Relaxed structures from a DFT study of a Si dangling bond (backed by two N and one O) near the interface of Si4O5N2 on Si(001)

They can include metastable forms and reference structures, such as a clean host or a free molecule. Learned potentials proposed many of the starting structures, and made any amorphous part.

A reaction's end (H7N22O54Si154, charge +1), relaxed in r2SCAN:
237
Lattice="11.5491 0 0 0 11.5491 0 -0.5436 -0.5228 28.8671" pbc="T T T"
O 10.9 7.293 0.157
O 3.3 11.327 0.316
O 0.391 11.354 0.295
Si 10.297 11.419 0.496
Si 9.289 3.846 0.572
O 5.157 6.026 0.589
Si 4.574 7.535 0.648
Si 4.942 11.254 0.62
Si 2.193 3.56 0.658
Si 5.194 3.286 0.825
Si 9.456 7.448 0.998
Si 2.272 7.588 1.007
Si 1.842 11.353 1.114
Si 9.554 1.79 1.808
O 5.549 8.075 1.838
Si 5.469 5.238 2.037
Si 1.787 5.529 2.02
Si 9.543 9.581 1.954
Si 5.481 1.458 2.132
Si 1.833 1.827 2.231
Si 9.368 5.519 2.229
Si 5.528 9.666 2.284
Si 1.813 9.424 2.371
Si 7.577 1.721 3.262
Si 11.346 1.86 3.408
Si 7.383 5.607 3.421
Si 11.396 5.562 3.424
Si 7.61 9.656 3.388
Si 3.643 5.562 3.502
Si 11.332 9.455 3.506
Si 3.692 1.725 3.628
Si 3.681 9.569 3.735
Si 7.49 3.65 4.735
Si 7.492 7.614 4.703
Si 7.575 -0.064 4.819
Si 11.348 7.501 4.808
Si 11.354 11.448 4.778
Si 3.692 3.688 4.912
Si 11.371 3.705 4.856
Si 3.692 7.516 4.87
Si 3.634 11.449 5.05
Si 9.401 7.536 6.135
Si 1.657 -0.113 6.249
Si 9.471 -0.104 6.193
Si 1.738 3.684 6.233
Si 5.636 3.674 6.215
Si 9.408 3.702 6.163
Si 1.728 7.536 6.182
Si 5.633 7.56 6.181
Si 5.649 11.43 6.222
Si 5.642 5.631 7.548
Si 9.413 5.633 7.538
Si 1.7 9.476 7.532
Si 9.438 9.48 7.51
Si 1.714 1.781 7.609
Si 5.615 1.77 7.597
Si 9.448 1.796 7.573
Si 1.738 5.631 7.574
Si 5.61 9.484 7.55
Si 3.665 1.755 8.923
Si 7.528 1.764 8.946
Si 3.692 5.638 8.911
Si 7.527 5.635 8.946
Si 11.349 5.636 8.923
Si 3.64 9.498 8.867
Si 7.531 9.493 8.908
Si 11.351 9.488 8.904
Si 11.359 1.783 8.961
Si -0.179 -0.159 10.314
Si 3.652 -0.17 10.282
Si 7.517 -0.158 10.32
Si -0.178 3.704 10.295
Si 3.671 3.685 10.257
Si 7.514 3.69 10.277
Si -0.178 7.59 10.274
Si 3.652 7.6 10.252
Si 7.524 7.586 10.279
Si 1.765 3.681 11.643
Si 5.583 3.682 11.623
Si 9.433 3.652 11.615
Si 9.456 7.611 11.627
Si 5.574 7.663 11.607
Si 1.761 -0.17 11.689
Si 5.557 -0.161 11.663
Si 9.449 -0.151 11.683
Si 1.742 7.567 11.659
Si 9.472 5.621 12.844
Si 5.501 5.693 12.836
Si 1.764 1.767 13.044
Si 5.562 1.757 13.017
Si 1.738 5.608 12.988
Si 9.442 1.768 13.051
Si 1.798 9.464 13.09
Si 5.607 9.522 13.115
Si 9.445 9.496 13.076
Si 7.484 5.742 14.011
Si -0.24 5.466 14.28
Si 3.684 5.686 14.335
Si -0.165 1.725 14.405
Si 7.481 1.717 14.383
Si 3.679 1.822 14.442
Si -0.163 9.432 14.41
Si 3.71 9.47 14.54
Si 7.554 9.623 14.516
Si 7.308 3.851 15.291
Si 7.462 7.516 15.543
Si -0.154 7.395 15.586
Si -0.149 -0.199 15.781
Si 3.75 -0.089 15.826
Si -0.25 3.603 15.821
Si 3.611 3.813 15.765
Si 3.706 7.495 15.907
Si 7.637 -0.023 16.067
Si 9.078 3.794 16.712
Si 9.396 7.016 16.715
Si 5.619 4.446 16.83
Si 1.765 0.188 17.034
Si 5.752 6.802 16.972
Si 1.659 6.885 16.975
H 1.748 1.686 17.063
Si 1.699 4.37 17.079
Si 5.598 -0.032 17.318
Si 9.735 -0.012 17.44
N 9.325 5.368 17.396
O 8.31 2.734 17.776
O 5.402 10.113 18.216
O 1.304 7.838 18.288
N 5.664 1.35 18.443
O 6.066 3.96 18.369
O 9.679 10.186 18.379
O 10.241 1.119 18.546
O 6.359 7.023 18.546
N 9.351 7.562 18.464
Si 6.915 2.596 18.62
O 1.966 3.711 18.567
Si 9.756 5.882 18.933
Si 1.87 -0.047 19.369
O -0.31 5.556 19.42
Si 7.714 7.225 19.371
O 3.437 8.659 19.515
Si 9.459 9.033 19.455
Si 4.446 9.937 19.541
N 3.586 -0.103 19.613
Si 1.837 8.378 19.717
Si 4.551 1.327 19.806
Si 10.875 1.31 20.048
N 1.051 1.481 19.971
Si 1.923 3.039 20.046
O 7.42 2.33 20.125
N 8.523 5.853 20.105
N 7.87 8.763 20.053
N 1.243 9.999 20.085
N 3.486 2.526 20.578
O 1.412 7.117 20.737
O 10.478 8.987 20.734
O 7.553 -0.285 20.825
O 5.415 9.677 20.812
O 10.604 -0.044 20.891
O 10.152 2.486 20.906
H 5.389 5.135 20.867
Si 0.482 5.732 20.853
O 1.314 4.298 20.985
Si 7 9.773 21.115
Si -0.04 10.204 21.203
Si 7.05 1.207 21.258
N 5.373 1.17 21.36
H 5.303 5.588 21.452
Si 8.993 5.645 21.744
N 10.738 5.889 22.014
H 2.91 0.523 22.092
Si 3.881 1.62 22.09
O 8.626 4.153 22.227
Si 9.263 2.673 22.281
O 8.005 1.657 22.479
O 8.019 6.717 22.46
O 7.309 9.287 22.629
O 0.557 10.393 22.692
O 5.612 7.443 23.34
Si 7.202 7.815 23.314
O 10.196 2.457 23.567
O 3.944 2.061 23.656
Si 10.951 6.174 23.715
H 1.137 4.633 23.787
O 10.807 7.757 24.066
Si 1.018 10.906 24.195
H 7.067 4.358 24.334
N 0.841 5.454 24.301
O 3.213 8.102 24.328
O 2.525 -0.06 24.378
O 9.604 5.555 24.4
O 0.063 0.571 24.645
Si 4.691 7.518 24.678
Si 3.586 1.051 24.929
N 7.82 7.74 24.902
Si 10.487 1.679 24.956
N 0.874 9.495 25.139
N 7.094 4.947 25.154
Si 8.366 6.08 25.313
Si 10.901 8.765 25.347
O 4.923 0.284 25.419
O 4.592 6.03 25.353
O 9.78 9.921 25.418
Si 2.191 8.507 25.545
O 9.202 0.928 25.591
N 5.371 8.622 25.81
O 10.988 2.802 25.986
Si 1.338 5.548 25.962
Si 7.053 8.834 26.024
N 7.268 10.556 26.014
O 3.023 1.954 26.143
Si 5.718 5.144 26.155
O 1.794 7.077 26.196
Si 8.894 11.022 26.238
O 2.468 4.471 26.385
Si 5.933 -0.075 26.656
O 10.869 7.918 26.716
O 2.956 9.376 26.658
N 5.088 3.675 26.789
N 8.865 6.151 26.929
Si 3.395 3.294 27.019
N -0.002 5.261 27.009
Si 4.454 9.102 27.171
O 6.492 1.303 27.302
Si -0.4 3.624 27.363
O 6.286 6.04 27.395
Si 10.451 6.513 27.423
O 7.458 8.379 27.535
O 9.224 11.017 27.827
Si 6.076 2.759 27.926
Si 7.619 6.793 27.937
N 5.098 10.541 27.877
O 0.723 2.834 28.2
O 4.382 7.886 28.214
O 9.889 3.609 28.338
O 7.43 3.457 28.468
H 1.203 7.308 28.521
N 3.187 2.996 28.733

A reaction's end (H7N22O54Si154, charge +1), relaxed in r2SCAN:
237
Lattice="11.5491 0 0 0 11.5491 0 -0.5436 -0.5228 28.8671" pbc="T T T"
O 10.918 7.293 0.169
O 3.309 11.324 0.32
O 0.4 11.351 0.298
Si 10.306 11.418 0.502
Si 9.303 3.844 0.57
O 5.159 6.025 0.59
Si 4.95 11.253 0.627
Si 2.201 3.557 0.655
Si 4.578 7.535 0.652
Si 5.202 3.283 0.828
Si 9.473 7.447 1.009
Si 2.277 7.588 1.011
Si 1.851 11.351 1.118
Si 9.563 1.789 1.811
O 5.556 8.072 1.84
Si 5.475 5.237 2.037
Si 1.794 5.526 2.019
Si 9.553 9.581 1.96
Si 5.488 1.457 2.137
Si 1.84 1.826 2.231
Si 9.379 5.515 2.231
Si 5.535 9.664 2.288
Si 1.82 9.422 2.375
Si 7.585 1.721 3.263
Si 11.354 1.86 3.41
Si 7.39 5.605 3.418
Si 11.405 5.56 3.426
Si 7.617 9.654 3.389
Si 3.649 5.561 3.503
Si 11.34 9.455 3.511
Si 3.697 1.724 3.63
Si 3.688 9.567 3.738
Si 7.494 3.65 4.733
Si 7.496 7.611 4.703
Si 7.581 -0.065 4.818
Si 11.353 7.499 4.811
Si 11.361 11.449 4.78
Si 3.696 3.687 4.913
Si 11.377 3.704 4.857
Si 3.695 7.513 4.872
Si 3.638 11.448 5.052
Si 9.404 7.534 6.134
Si 9.475 -0.105 6.19
Si 1.742 3.684 6.236
Si 5.64 3.673 6.214
Si 9.411 3.702 6.16
Si 1.732 7.536 6.185
Si 5.637 7.557 6.182
Si 5.655 11.428 6.22
Si 1.663 -0.111 6.254
Si 5.644 5.628 7.549
Si 9.414 5.631 7.537
Si 1.702 9.477 7.534
Si 5.612 9.483 7.549
Si 9.439 9.48 7.507
Si 1.717 1.784 7.614
Si 5.62 1.769 7.592
Si 9.449 1.795 7.567
Si 1.739 5.63 7.576
Si 3.675 1.757 8.92
Si 7.532 1.763 8.94
Si 3.693 5.636 8.912
Si 7.528 5.633 8.946
Si 11.347 5.635 8.923
Si 3.643 9.499 8.867
Si 7.533 9.492 8.906
Si 11.35 9.488 8.902
Si 11.354 1.784 8.959
Si 3.654 7.599 10.249
Si -0.186 -0.158 10.31
Si 3.653 -0.165 10.281
Si 7.518 -0.157 10.316
Si -0.188 3.703 10.295
Si 3.679 3.682 10.258
Si 7.516 3.685 10.272
Si -0.183 7.59 10.27
Si 7.526 7.586 10.276
Si 1.761 3.658 11.629
Si 5.593 3.689 11.626
Si 9.424 3.654 11.623
Si 1.74 7.564 11.648
Si 9.453 7.612 11.629
Si 5.577 7.665 11.604
Si 1.754 -0.164 11.68
Si 5.56 -0.155 11.658
Si 9.445 -0.151 11.684
Si 5.532 5.702 12.842
Si 1.735 5.588 12.949
Si 9.465 5.625 12.851
Si 5.555 1.762 13.014
Si 1.737 1.76 13.057
Si 9.436 1.767 13.055
Si 1.789 9.469 13.069
Si 5.611 9.528 13.105
Si 9.438 9.497 13.079
Si 7.498 5.787 14.06
Si -0.225 5.437 14.251
Si 3.679 5.656 14.287
Si -0.191 1.71 14.44
Si 7.472 1.728 14.379
Si 3.667 1.811 14.434
Si -0.16 9.428 14.397
Si 3.702 9.484 14.507
Si 7.543 9.641 14.523
Si 7.329 3.86 15.289
Si -0.131 7.369 15.521
Si 7.539 7.572 15.624
Si 3.596 3.805 15.747
Si -0.19 -0.234 15.812
Si 3.729 -0.095 15.824
Si -0.27 3.61 15.837
Si 3.675 7.484 15.817
Si 7.618 -0.002 16.064
Si 9.065 3.853 16.754
Si 5.616 4.422 16.797
Si 5.708 6.782 16.823
Si 9.498 7.079 16.787
Si 1.664 6.865 16.932
Si 1.74 0.174 17.031
H 1.725 1.673 17.057
Si 1.692 4.361 17.074
Si 5.579 -0.031 17.313
N 9.277 5.426 17.423
Si 9.678 -0.038 17.478
O 8.296 2.765 17.794
O 1.384 7.842 18.233
O 5.371 10.115 18.22
N 5.643 1.356 18.436
O 6.042 3.977 18.359
N 9.781 7.622 18.432
O 10.237 1.115 18.539
O 9.47 10.226 18.46
Si 6.895 2.609 18.62
O 1.985 3.712 18.563
O 6.024 7.008 18.635
Si 9.714 5.992 18.951
H 5.161 7.117 19.078
Si 1.842 -0.059 19.364
Si 9.413 8.937 19.425
O 11.136 5.426 19.471
N 3.558 -0.108 19.623
O 3.451 8.631 19.554
Si 4.429 9.951 19.557
Si 1.818 8.362 19.694
Si 4.539 1.321 19.805
Si 10.868 1.315 20.041
N 1.046 1.48 19.957
Si 1.924 3.029 20.04
Si 7.205 7.06 20.015
N 7.804 8.658 20.013
O 7.39 2.336 20.127
N 8.485 5.896 20.129
N 1.206 9.973 20.068
N 3.487 2.522 20.58
O 1.375 7.083 20.678
O 7.557 -0.297 20.787
Si 0.453 5.688 20.83
O 10.38 9.018 20.77
O 5.418 9.679 20.81
O 10.612 -0.023 20.903
O 10.144 2.491 20.899
O 1.327 4.282 20.986
H 6.127 6.826 20.973
Si 7.019 9.758 21.078
Si 7.045 1.188 21.243
Si -0.087 10.187 21.197
N 5.366 1.142 21.354
Si 9.028 5.632 21.762
N 10.754 5.872 22.034
H 2.897 0.521 22.094
Si 3.88 1.607 22.09
O 8.621 4.145 22.228
Si 9.258 2.66 22.274
O 8.003 1.638 22.462
O 8.081 6.719 22.509
O 7.335 9.277 22.599
O 0.551 10.375 22.679
Si 7.236 7.828 23.335
O 5.648 7.446 23.362
O 10.185 2.45 23.565
O 3.956 2.049 23.654
Si 10.968 6.168 23.731
H 1.182 4.653 23.782
O 10.814 7.75 24.078
Si 1.018 10.898 24.176
N 0.862 5.456 24.311
O 3.236 8.101 24.331
O 2.527 -0.063 24.372
H 7.093 4.354 24.355
O 9.627 5.545 24.426
O 0.066 0.566 24.629
Si 4.713 7.519 24.691
Si 3.591 1.042 24.929
N 7.846 7.751 24.923
Si 10.495 1.676 24.952
N 0.886 9.492 25.132
N 7.111 4.956 25.166
Si 8.386 6.083 25.328
O 4.926 0.274 25.424
O 4.607 6.03 25.363
Si 10.914 8.764 25.354
O 9.795 9.922 25.429
Si 2.206 8.509 25.543
O 9.215 0.929 25.6
N 5.388 8.621 25.824
O 11.004 2.803 25.977
Si 1.355 5.551 25.97
Si 7.067 8.837 26.044
N 7.28 10.557 26.023
O 3.034 1.954 26.14
Si 5.733 5.146 26.167
O 1.813 7.081 26.203
Si 8.907 11.023 26.245
O 2.484 4.472 26.393
Si 5.941 -0.076 26.661
O 10.887 7.921 26.727
O 2.969 9.384 26.654
N 5.102 3.675 26.794
N 8.88 6.156 26.945
Si 3.408 3.29 27.021
N 0.012 5.261 27.014
Si 4.462 9.105 27.178
O 6.5 1.304 27.303
Si -0.388 3.622 27.357
O 6.299 6.043 27.407
Si 10.468 6.516 27.434
O 7.469 8.383 27.555
O 9.232 11.017 27.835
Si 6.086 2.757 27.931
N 5.108 10.541 27.884
Si 7.632 6.795 27.953
O 0.733 2.83 28.196
O 4.382 7.888 28.219
O 9.898 3.602 28.33
O 7.44 3.456 28.473
H 1.216 7.311 28.523
N 3.196 2.99 28.733

A reaction's end (H7N22O54Si154, charge +1), relaxed in r2SCAN:
237
Lattice="11.5491 0 0 0 11.5491 0 -0.5436 -0.5228 28.8671" pbc="T T T"
O 10.9 7.294 0.158
O 3.3 11.328 0.317
O 0.391 11.355 0.295
Si 10.297 11.42 0.496
Si 9.289 3.846 0.572
O 5.157 6.027 0.589
Si 4.574 7.536 0.649
Si 4.942 11.254 0.621
Si 2.193 3.561 0.658
Si 5.194 3.287 0.826
Si 9.456 7.449 0.999
Si 2.272 7.589 1.008
Si 1.842 11.354 1.115
Si 9.554 1.79 1.809
O 5.549 8.075 1.838
Si 5.469 5.239 2.037
Si 1.787 5.53 2.02
Si 9.543 9.582 1.955
Si 5.481 1.458 2.133
Si 1.833 1.828 2.231
Si 9.368 5.52 2.229
Si 5.528 9.667 2.284
Si 1.813 9.424 2.372
Si 7.577 1.722 3.263
Si 11.346 1.861 3.408
Si 7.383 5.607 3.421
Si 11.396 5.562 3.425
Si 7.61 9.657 3.388
Si 3.643 5.563 3.502
Si 11.332 9.456 3.506
Si 3.692 1.726 3.629
Si 3.681 9.569 3.736
Si 7.49 3.65 4.735
Si 7.491 7.614 4.704
Si 7.575 -0.063 4.82
Si 11.348 7.502 4.809
Si 11.354 11.449 4.778
Si 3.692 3.689 4.912
Si 11.371 3.705 4.856
Si 3.691 7.516 4.87
Si 3.634 11.45 5.05
Si 9.4 7.536 6.135
Si 1.657 -0.113 6.249
Si 9.471 -0.103 6.193
Si 1.738 3.685 6.234
Si 5.636 3.674 6.216
Si 9.408 3.703 6.163
Si 1.728 7.537 6.182
Si 5.633 7.56 6.181
Si 5.649 11.431 6.223
Si 5.642 5.631 7.548
Si 9.413 5.633 7.539
Si 1.7 9.477 7.532
Si 9.438 9.481 7.51
Si 1.714 1.782 7.609
Si 5.615 1.771 7.597
Si 9.447 1.796 7.573
Si 1.738 5.632 7.574
Si 5.61 9.484 7.55
Si 3.665 1.756 8.923
Si 7.528 1.765 8.946
Si 3.692 5.639 8.911
Si 7.526 5.635 8.946
Si 11.349 5.637 8.924
Si 3.64 9.498 8.867
Si 7.53 9.493 8.909
Si 11.351 9.489 8.905
Si 11.359 1.784 8.961
Si -0.179 -0.158 10.314
Si 3.652 -0.169 10.283
Si 7.516 -0.157 10.32
Si -0.178 3.704 10.295
Si 3.671 3.686 10.257
Si 7.513 3.691 10.277
Si -0.179 7.59 10.274
Si 3.651 7.601 10.252
Si 7.524 7.586 10.279
Si 1.764 3.681 11.644
Si 5.583 3.683 11.623
Si 9.432 3.652 11.616
Si 9.456 7.612 11.628
Si 5.574 7.664 11.607
Si 1.76 -0.169 11.689
Si 5.557 -0.161 11.663
Si 9.449 -0.151 11.683
Si 1.742 7.568 11.659
Si 9.472 5.621 12.844
Si 5.501 5.693 12.836
Si 1.763 1.768 13.044
Si 5.562 1.758 13.017
Si 1.738 5.609 12.988
Si 9.441 1.769 13.051
Si 1.798 9.464 13.091
Si 5.607 9.523 13.115
Si 9.445 9.496 13.076
Si 7.484 5.743 14.01
Si -0.24 5.466 14.28
Si 3.684 5.686 14.335
Si -0.165 1.726 14.405
Si 7.481 1.717 14.383
Si 3.679 1.822 14.442
Si -0.163 9.432 14.41
Si 3.71 9.471 14.54
Si 7.554 9.623 14.516
Si 7.309 3.852 15.291
Si 7.462 7.517 15.543
Si -0.155 7.396 15.586
Si -0.149 -0.198 15.782
Si 3.75 -0.088 15.826
Si -0.25 3.603 15.821
Si 3.611 3.813 15.765
Si 3.706 7.495 15.906
Si 7.636 -0.022 16.067
Si 9.078 3.794 16.712
Si 9.396 7.017 16.715
Si 5.619 4.447 16.83
Si 1.765 0.188 17.034
Si 5.752 6.802 16.972
Si 1.659 6.885 16.975
H 1.748 1.687 17.063
Si 1.699 4.371 17.079
Si 5.598 -0.031 17.318
Si 9.735 -0.012 17.44
N 9.325 5.368 17.396
O 8.31 2.734 17.775
O 5.402 10.113 18.216
O 1.304 7.838 18.288
N 5.664 1.35 18.443
O 6.067 3.961 18.369
O 9.679 10.186 18.379
O 10.241 1.119 18.546
O 6.36 7.023 18.545
N 9.352 7.562 18.464
Si 6.915 2.596 18.62
O 1.965 3.711 18.567
Si 9.756 5.882 18.933
Si 1.87 -0.047 19.369
O -0.31 5.556 19.42
Si 7.714 7.225 19.371
O 3.437 8.659 19.515
Si 9.459 9.034 19.455
Si 4.446 9.938 19.541
N 3.586 -0.103 19.613
Si 1.837 8.379 19.717
Si 4.551 1.328 19.806
Si 10.875 1.311 20.048
N 1.051 1.481 19.971
Si 1.923 3.039 20.046
O 7.421 2.329 20.125
N 8.523 5.854 20.105
N 7.87 8.764 20.053
N 1.243 10 20.085
N 3.486 2.527 20.578
O 1.412 7.118 20.737
O 10.478 8.988 20.734
O 7.553 -0.284 20.825
H 5.366 5.188 20.825
O 5.415 9.678 20.812
O 10.604 -0.044 20.891
O 10.153 2.487 20.906
Si 0.482 5.733 20.853
O 1.314 4.299 20.985
Si 7 9.774 21.115
Si -0.04 10.204 21.203
Si 7.051 1.207 21.258
N 5.373 1.17 21.36
H 5.278 5.644 21.407
Si 8.993 5.646 21.744
N 10.738 5.889 22.014
H 2.91 0.523 22.092
Si 3.881 1.62 22.09
O 8.627 4.153 22.227
Si 9.264 2.673 22.281
O 8.005 1.657 22.479
O 8.019 6.718 22.461
O 7.309 9.287 22.629
O 0.557 10.393 22.692
O 5.612 7.443 23.341
Si 7.202 7.815 23.314
O 10.196 2.457 23.568
O 3.944 2.061 23.656
Si 10.951 6.175 23.715
H 1.141 4.636 23.786
O 10.807 7.758 24.066
Si 1.018 10.906 24.195
H 7.067 4.358 24.336
N 0.841 5.455 24.302
O 3.213 8.103 24.329
O 2.526 -0.059 24.379
O 9.604 5.556 24.401
O 0.063 0.571 24.645
Si 4.692 7.519 24.679
Si 3.586 1.052 24.929
N 7.82 7.74 24.903
Si 10.487 1.679 24.956
N 0.874 9.496 25.139
N 7.094 4.948 25.154
Si 8.366 6.081 25.313
Si 10.901 8.765 25.348
O 4.923 0.284 25.419
O 4.592 6.031 25.354
O 9.78 9.921 25.419
Si 2.191 8.507 25.545
O 9.202 0.928 25.591
N 5.371 8.623 25.811
O 10.988 2.803 25.987
Si 1.338 5.549 25.962
Si 7.053 8.835 26.024
N 7.268 10.557 26.015
O 3.023 1.955 26.143
Si 5.718 5.145 26.156
O 1.795 7.078 26.197
Si 8.894 11.022 26.238
O 2.468 4.471 26.385
Si 5.933 -0.075 26.657
O 10.87 7.918 26.717
O 2.956 9.377 26.658
N 5.088 3.675 26.79
N 8.865 6.152 26.93
Si 3.395 3.294 27.02
N -0.002 5.261 27.01
Si 4.454 9.103 27.172
O 6.492 1.304 27.303
Si -0.4 3.625 27.363
O 6.286 6.041 27.396
Si 10.451 6.514 27.424
O 7.458 8.38 27.535
O 9.224 11.018 27.828
Si 6.076 2.759 27.927
Si 7.619 6.794 27.938
N 5.098 10.541 27.878
O 0.722 2.834 28.2
O 4.382 7.887 28.215
O 9.889 3.61 28.338
O 7.43 3.458 28.469
H 1.204 7.309 28.521
N 3.187 2.997 28.733

A reaction's end (H7N22O54Si154, charge +1), relaxed in HSE06:
237
Lattice="11.5491 0 0 0 11.5491 0 -0.5436 -0.5228 28.8671" pbc="T T T"
O 10.909 7.289 0.153
O 3.298 11.314 0.337
O 0.389 11.35 0.315
Si 10.299 11.415 0.524
Si 9.301 3.832 0.574
O 5.167 6.04 0.599
Si 2.196 3.565 0.664
Si 4.568 7.54 0.677
Si 4.935 11.265 0.656
Si 5.182 3.301 0.837
Si 9.475 7.442 1.01
Si 2.27 7.58 1.047
Si 1.84 11.35 1.134
Si 9.564 1.787 1.827
O 5.568 8.09 1.833
Si 5.473 5.25 2.047
Si 1.796 5.518 2.046
Si 9.553 9.575 1.974
Si 5.479 1.474 2.146
Si 1.841 1.829 2.238
Si 9.382 5.508 2.232
Si 5.535 9.67 2.307
Si 1.814 9.424 2.394
Si 7.584 1.721 3.271
Si 11.357 1.859 3.421
Si 7.394 5.602 3.426
Si 11.403 5.554 3.441
Si 7.619 9.651 3.403
Si 3.653 5.563 3.518
Si 11.336 9.45 3.529
Si 3.694 1.727 3.643
Si 3.687 9.564 3.751
Si 7.499 3.647 4.742
Si 7.501 7.607 4.713
Si 7.586 -0.065 4.826
Si 11.355 7.493 4.823
Si 11.364 11.447 4.788
Si 3.704 3.688 4.925
Si 11.379 3.699 4.87
Si 3.699 7.512 4.885
Si 3.644 11.447 5.06
Si 9.408 7.528 6.145
Si 9.48 -0.106 6.198
Si 1.749 3.683 6.243
Si 5.648 3.67 6.224
Si 9.415 3.697 6.17
Si 1.736 7.53 6.194
Si 5.644 7.553 6.191
Si 5.661 11.425 6.226
Si 1.668 11.433 6.258
Si 9.421 5.625 7.547
Si 1.711 9.473 7.537
Si 9.447 9.477 7.512
Si 1.727 1.779 7.615
Si 5.63 1.764 7.598
Si 9.457 1.791 7.576
Si 1.747 5.626 7.585
Si 5.652 5.624 7.557
Si 5.622 9.48 7.555
Si 3.683 1.75 8.921
Si 7.541 1.756 8.947
Si 3.702 5.631 8.918
Si 11.357 5.629 8.93
Si 3.652 9.494 8.87
Si 7.543 9.488 8.911
Si 11.36 9.484 8.904
Si 11.368 1.778 8.96
Si 7.537 5.628 8.953
Si -0.17 -0.163 10.311
Si 3.664 -0.17 10.282
Si 7.53 -0.163 10.321
Si -0.169 3.693 10.296
Si 3.69 3.674 10.258
Si 7.527 3.679 10.276
Si -0.17 7.587 10.271
Si 3.664 7.596 10.252
Si 7.537 7.582 10.28
Si 9.443 3.642 11.617
Si 1.779 3.655 11.634
Si 5.603 3.679 11.625
Si 9.468 7.608 11.627
Si 5.587 7.66 11.605
Si 1.769 -0.172 11.684
Si 5.57 -0.164 11.659
Si 9.462 -0.156 11.681
Si 1.752 7.56 11.651
Si 9.489 5.614 12.835
Si 5.542 5.691 12.835
Si 5.569 1.754 13.013
Si 1.761 5.587 12.954
Si 1.756 1.753 13.057
Si 9.449 1.759 13.054
Si 1.809 9.462 13.075
Si 5.622 9.521 13.107
Si 9.455 9.495 13.073
Si 7.52 5.771 14.027
Si -0.206 5.438 14.242
Si 3.701 5.666 14.295
Si -0.175 1.712 14.434
Si 7.485 1.72 14.377
Si 3.684 1.804 14.437
Si -0.145 9.421 14.395
Si 3.719 9.455 14.52
Si 7.561 9.625 14.511
Si 7.332 3.858 15.274
Si -0.114 7.362 15.522
Si 7.535 7.541 15.573
Si 3.613 3.805 15.734
Si -0.175 -0.231 15.801
Si 3.746 -0.111 15.82
Si -0.261 3.615 15.826
Si 3.743 7.464 15.853
Si 7.623 -0.016 16.056
Si 9.066 3.855 16.74
Si 5.622 4.446 16.778
Si 9.491 7.072 16.753
Si 5.786 6.793 16.926
Si 1.701 6.867 16.912
Si 1.756 0.19 17.015
H 1.744 1.689 17.021
Si 1.708 4.367 17.052
Si 5.584 -0.045 17.326
N 9.292 5.424 17.408
Si 9.687 -0.034 17.461
O 8.293 2.76 17.774
O 1.415 7.827 18.227
O 6.027 3.954 18.33
O 5.384 10.122 18.264
N 5.644 1.346 18.436
N 9.768 7.631 18.398
O 9.486 10.236 18.445
O 10.24 1.115 18.532
O 1.979 3.715 18.547
O 6.285 6.981 18.494
Si 6.89 2.608 18.595
Si 9.705 6.009 18.932
Si 1.847 -0.05 19.348
Si 9.407 8.94 19.396
O 11.127 5.449 19.466
N 3.56 -0.109 19.636
O 3.426 8.661 19.621
Si 4.426 9.941 19.58
Si 1.812 8.369 19.682
Si 4.536 1.322 19.793
Si 7.157 7.074 19.848
N 1.047 1.487 19.946
Si 10.871 1.316 20.028
Si 1.92 3.04 20.019
N 7.814 8.676 20.001
N 1.19 9.986 20.037
O 7.381 2.347 20.108
N 8.489 5.937 20.118
N 3.478 2.523 20.572
O 1.36 7.104 20.684
O 10.379 9.026 20.746
O 7.54 -0.279 20.783
Si 0.449 5.704 20.811
O 10.614 -0.012 20.903
O 10.148 2.483 20.902
H 6.164 6.853 20.913
O 5.414 9.655 20.858
O 1.324 4.299 20.969
Si 7.033 9.767 21.027
Si 7.031 1.21 21.223
Si -0.092 10.191 21.163
N 5.357 1.154 21.347
Si 9.028 5.635 21.71
N 10.748 5.883 22.026
H 2.892 0.519 22.09
Si 3.868 1.611 22.071
O 8.635 4.155 22.211
Si 9.251 2.663 22.258
O 7.984 1.658 22.446
O 8.082 6.684 22.546
H 5.12 7.964 22.552
O 7.339 9.296 22.583
O 0.549 10.364 22.656
O 5.587 7.568 23.31
Si 7.357 7.87 23.302
O 3.944 2.044 23.643
O 10.146 2.444 23.576
H 1.238 4.748 23.728
Si 10.95 6.175 23.713
O 10.754 7.755 24.073
Si 0.997 10.898 24.144
N 0.851 5.483 24.305
O 3.225 8.099 24.339
O 2.499 -0.056 24.368
H 7.145 4.268 24.387
O 9.63 5.543 24.435
O 0.029 0.544 24.609
Si 4.664 7.534 24.79
Si 3.572 1.048 24.914
Si 10.473 1.662 24.947
N 7.752 7.723 24.921
N 0.861 9.486 25.108
N 7.126 4.914 25.162
O 4.673 6.013 25.294
Si 8.382 6.055 25.322
O 4.893 0.261 25.427
Si 10.892 8.756 25.35
O 9.748 9.885 25.459
O 9.204 0.905 25.611
Si 2.167 8.514 25.553
N 5.357 8.635 25.855
O 10.997 2.771 25.985
Si 1.342 5.546 25.962
N 7.252 10.556 26.037
O 3.033 1.967 26.128
Si 7.04 8.846 26.066
Si 5.761 5.112 26.163
O 1.828 7.073 26.203
Si 8.887 11.013 26.271
O 2.492 4.486 26.372
O 2.943 9.392 26.645
Si 5.906 -0.072 26.667
O 10.909 7.901 26.712
N 5.097 3.674 26.797
N 8.877 6.174 26.929
Si 3.397 3.297 27.018
N 0.001 5.248 26.997
Si 4.418 9.126 27.217
O 6.465 1.304 27.302
Si -0.401 3.607 27.354
O 6.303 6.049 27.376
Si 10.468 6.508 27.426
O 7.455 8.375 27.555
Si 6.069 2.753 27.949
N 5.082 10.55 27.899
O 9.213 11.003 27.855
Si 7.635 6.789 27.952
O 0.722 2.845 28.209
O 4.338 7.891 28.226
O 9.878 3.596 28.312
O 7.429 3.434 28.486
H 1.22 7.28 28.549
N 3.186 3.007 28.727
